Relaxed structures from a DFT study of NH2 adsorbed on Rh(111) precovered with 4.0 NH per nm²

They can include metastable forms and reference structures, such as a clean host or a free molecule. Learned potentials proposed many of the starting structures, and made any amorphous part.

A slab (H6N5Rh64), relaxed in rev-vdW-DF2 with the first 32 atoms held:
75
Lattice="10.7803 0 0 -5.3901 9.336 0 0 0 22.5" pbc="T T F"
Rh 0 1.556 6
Rh 2.695 1.556 6
Rh 5.39 1.556 6
Rh 8.085 1.556 6
Rh -1.347 3.89 6
Rh 1.347 3.89 6
Rh 4.043 3.89 6
Rh 6.738 3.89 6
Rh -2.695 6.224 6
Rh 0 6.224 6
Rh 2.695 6.224 6
Rh 5.39 6.224 6
Rh -4.043 8.558 6
Rh -1.348 8.558 6
Rh 1.348 8.558 6
Rh 4.043 8.558 6
Rh 1.347 0.778 8.2
Rh 4.043 0.778 8.2
Rh 6.738 0.778 8.2
Rh 9.433 0.778 8.2
Rh 0 3.112 8.2
Rh 2.695 3.112 8.2
Rh 5.39 3.112 8.2
Rh 8.085 3.112 8.2
Rh -1.347 5.446 8.2
Rh 1.347 5.446 8.2
Rh 4.043 5.446 8.2
Rh 6.738 5.446 8.2
Rh -2.695 7.78 8.2
Rh 0 7.78 8.2
Rh 2.695 7.78 8.2
Rh 5.39 7.78 8.2
Rh 2.695 -0.001 10.341
Rh 6.735 2.327 10.344
Rh -0.003 4.675 10.343
Rh 2.692 9.33 10.341
Rh -0.003 0.006 10.367
Rh -1.339 2.33 10.379
Rh 1.346 2.336 10.375
Rh 4.046 2.327 10.367
Rh -2.693 4.681 10.359
Rh 2.687 4.671 10.356
Rh 5.381 4.675 10.372
Rh -1.355 6.995 10.413
Rh 1.357 6.995 10.401
Rh 4.052 7.001 10.398
Rh 6.734 7.004 10.391
Rh -0.001 9.325 10.382
Rh -0.005 1.567 12.49
Rh 5.385 1.61 12.508
Rh 6.775 3.825 12.502
Rh 2.703 1.621 12.611
Rh 8.067 1.598 12.629
Rh -1.396 3.878 12.627
Rh 1.326 3.878 12.624
Rh 4.037 3.859 12.62
Rh -2.739 6.219 12.582
Rh 2.726 6.215 12.584
Rh 0.003 6.271 12.627
Rh 1.318 8.539 12.63
Rh -4.07 8.61 12.575
Rh -1.315 8.562 12.635
Rh 4.048 8.606 12.618
Rh 5.44 6.258 12.826
N 2.693 0.04 13.796
N 8.062 0.022 13.815
N -0.035 4.679 13.806
N 3.974 5.393 13.856
N 6.909 6.186 14.289
H 8.067 0.034 14.842
H 2.705 0.096 14.822
H -0.036 4.66 14.833
H 6.924 5.335 14.862
H 3.908 5.361 14.88
H -3.814 7.015 14.887

A slab (H6N5Rh64), relaxed in rev-vdW-DF2 with the first 32 atoms held:
75
Lattice="10.7803 0 0 -5.3901 9.336 0 0 0 22.5" pbc="T T F"
Rh 0 1.556 6
Rh 2.695 1.556 6
Rh 5.39 1.556 6
Rh 8.085 1.556 6
Rh -1.347 3.89 6
Rh 1.347 3.89 6
Rh 4.043 3.89 6
Rh 6.738 3.89 6
Rh -2.695 6.224 6
Rh 0 6.224 6
Rh 2.695 6.224 6
Rh 5.39 6.224 6
Rh -4.043 8.558 6
Rh -1.348 8.558 6
Rh 1.348 8.558 6
Rh 4.043 8.558 6
Rh 1.347 0.778 8.2
Rh 4.043 0.778 8.2
Rh 6.738 0.778 8.2
Rh 9.433 0.778 8.2
Rh 0 3.112 8.2
Rh 2.695 3.112 8.2
Rh 5.39 3.112 8.2
Rh 8.085 3.112 8.2
Rh -1.347 5.446 8.2
Rh 1.347 5.446 8.2
Rh 4.043 5.446 8.2
Rh 6.738 5.446 8.2
Rh -2.695 7.78 8.2
Rh 0 7.78 8.2
Rh 2.695 7.78 8.2
Rh 5.39 7.78 8.2
Rh 2.696 0.003 10.348
Rh -0.009 4.675 10.342
Rh 2.683 4.67 10.345
Rh 2.687 9.333 10.335
Rh 0.002 0.001 10.373
Rh 5.386 0.017 10.42
Rh -1.336 2.332 10.376
Rh 1.343 2.333 10.373
Rh 4.048 2.33 10.387
Rh 6.735 2.331 10.362
Rh 5.386 4.669 10.367
Rh 8.073 4.667 10.39
Rh -4.037 6.997 10.376
Rh -1.354 7.003 10.389
Rh 1.345 7.003 10.393
Rh 4.035 7.006 10.358
Rh 0.005 1.553 12.491
Rh -2.761 6.188 12.519
Rh 2.686 1.607 12.618
Rh 5.401 1.621 12.608
Rh 8.124 1.553 12.573
Rh 6.773 3.845 12.641
Rh -1.391 3.88 12.626
Rh 1.319 3.873 12.624
Rh 3.97 3.907 12.572
Rh 2.702 6.222 12.593
Rh 5.396 6.236 12.636
Rh -0.01 6.269 12.63
Rh -4.085 8.524 12.617
Rh -1.332 8.548 12.634
Rh 1.311 8.53 12.634
Rh 4.058 8.569 12.616
N 2.666 0.013 13.789
N 8.077 0 13.807
N -0.036 4.682 13.808
N 4.033 5.45 13.835
N 6.034 2.749 14.23
H 2.653 0.012 14.816
H 6.738 2.301 14.822
H 5.316 3.194 14.808
H -0.04 4.668 14.834
H 2.729 9.312 14.833
H 3.994 5.49 14.86

A slab (H6N5Rh64), relaxed in rev-vdW-DF2 with the first 32 atoms held:
75
Lattice="10.7803 0 0 -5.3901 9.336 0 0 0 22.5" pbc="T T F"
Rh 0 1.556 6
Rh 2.695 1.556 6
Rh 5.39 1.556 6
Rh 8.085 1.556 6
Rh -1.347 3.89 6
Rh 1.347 3.89 6
Rh 4.043 3.89 6
Rh 6.738 3.89 6
Rh -2.695 6.224 6
Rh 0 6.224 6
Rh 2.695 6.224 6
Rh 5.39 6.224 6
Rh -4.043 8.558 6
Rh -1.348 8.558 6
Rh 1.348 8.558 6
Rh 4.043 8.558 6
Rh 1.347 0.778 8.2
Rh 4.043 0.778 8.2
Rh 6.738 0.778 8.2
Rh 9.433 0.778 8.2
Rh 0 3.112 8.2
Rh 2.695 3.112 8.2
Rh 5.39 3.112 8.2
Rh 8.085 3.112 8.2
Rh -1.347 5.446 8.2
Rh 1.347 5.446 8.2
Rh 4.043 5.446 8.2
Rh 6.738 5.446 8.2
Rh -2.695 7.78 8.2
Rh 0 7.78 8.2
Rh 2.695 7.78 8.2
Rh 5.39 7.78 8.2
Rh 9.432 2.332 10.35
Rh 2.686 4.67 10.322
Rh -4.043 7.003 10.336
Rh -1.355 6.992 10.347
Rh 5.387 0.004 10.356
Rh 10.777 0 10.389
Rh 1.359 2.33 10.42
Rh 4.035 2.336 10.374
Rh 6.726 2.329 10.397
Rh 0.009 4.654 10.393
Rh 5.395 4.674 10.367
Rh 8.084 4.656 10.382
Rh 1.34 6.997 10.368
Rh 4.045 7.003 10.372
Rh -2.695 9.329 10.388
Rh 2.699 9.333 10.377
Rh 6.701 3.878 12.512
Rh 3.981 8.548 12.521
Rh 0.029 1.545 12.634
Rh 2.71 1.518 12.636
Rh 8.015 1.53 12.62
Rh -1.349 3.93 12.62
Rh 1.349 3.913 12.604
Rh 4.053 3.949 12.567
Rh -2.715 6.193 12.633
Rh -0.051 6.222 12.613
Rh 5.388 6.244 12.607
Rh 2.717 6.259 12.619
Rh -1.33 8.527 12.55
Rh -4.047 8.597 12.629
Rh 1.358 8.565 12.637
Rh 5.345 1.624 12.655
N 9.398 2.325 13.78
N 2.699 4.694 13.811
N -4.053 7.026 13.819
N -0.005 7.78 13.836
N 4.021 1.545 14.245
H 4.055 0.707 14.832
H 9.39 2.323 14.807
H 3.982 2.384 14.831
H 2.688 4.737 14.838
H 6.697 7.011 14.846
H -0.005 7.753 14.862

A slab (H6N5Rh64), relaxed in rev-vdW-DF2 with the first 32 atoms held:
75
Lattice="10.7803 0 0 -5.3901 9.336 0 0 0 22.5" pbc="T T F"
Rh 0 1.556 6
Rh 2.695 1.556 6
Rh 5.39 1.556 6
Rh 8.085 1.556 6
Rh -1.347 3.89 6
Rh 1.347 3.89 6
Rh 4.043 3.89 6
Rh 6.738 3.89 6
Rh -2.695 6.224 6
Rh 0 6.224 6
Rh 2.695 6.224 6
Rh 5.39 6.224 6
Rh -4.043 8.558 6
Rh -1.348 8.558 6
Rh 1.348 8.558 6
Rh 4.043 8.558 6
Rh 1.347 0.778 8.2
Rh 4.043 0.778 8.2
Rh 6.738 0.778 8.2
Rh 9.433 0.778 8.2
Rh 0 3.112 8.2
Rh 2.695 3.112 8.2
Rh 5.39 3.112 8.2
Rh 8.085 3.112 8.2
Rh -1.347 5.446 8.2
Rh 1.347 5.446 8.2
Rh 4.043 5.446 8.2
Rh 6.738 5.446 8.2
Rh -2.695 7.78 8.2
Rh 0 7.78 8.2
Rh 2.695 7.78 8.2
Rh 5.39 7.78 8.2
Rh 4.041 2.337 10.345
Rh 9.428 2.33 10.331
Rh 2.701 0 10.365
Rh 5.393 0.001 10.376
Rh 10.777 -0.001 10.358
Rh 1.348 2.338 10.376
Rh 6.737 2.332 10.384
Rh 0.002 4.677 10.401
Rh 2.685 4.666 10.374
Rh 5.396 4.66 10.373
Rh 8.081 4.665 10.367
Rh -4.038 6.998 10.392
Rh -1.348 7.006 10.365
Rh 1.335 7.003 10.371
Rh 4.035 6.996 10.364
Rh 2.707 9.329 10.391
Rh 1.356 3.878 12.505
Rh 6.719 3.936 12.512
Rh -1.388 8.585 12.489
Rh 2.652 1.535 12.618
Rh 8.049 1.53 12.632
Rh 0.011 1.577 12.621
Rh 5.41 1.552 12.643
Rh -1.365 3.864 12.56
Rh 4.041 3.95 12.615
Rh -2.655 6.212 12.609
Rh 2.663 6.204 12.611
Rh 5.394 6.201 12.635
Rh 4.07 8.543 12.599
Rh -4.025 8.579 12.63
Rh 1.352 8.616 12.613
Rh -0.055 6.213 12.821
N 9.412 2.33 13.817
N 4.015 2.361 13.792
N 1.415 7.077 13.843
N 5.408 7.774 13.838
N -1.508 6.224 14.304
H 9.429 2.323 14.844
H 3.999 2.372 14.819
H -1.556 5.396 14.904
H -1.544 7.075 14.874
H 1.466 7.105 14.869
H 5.388 7.782 14.863
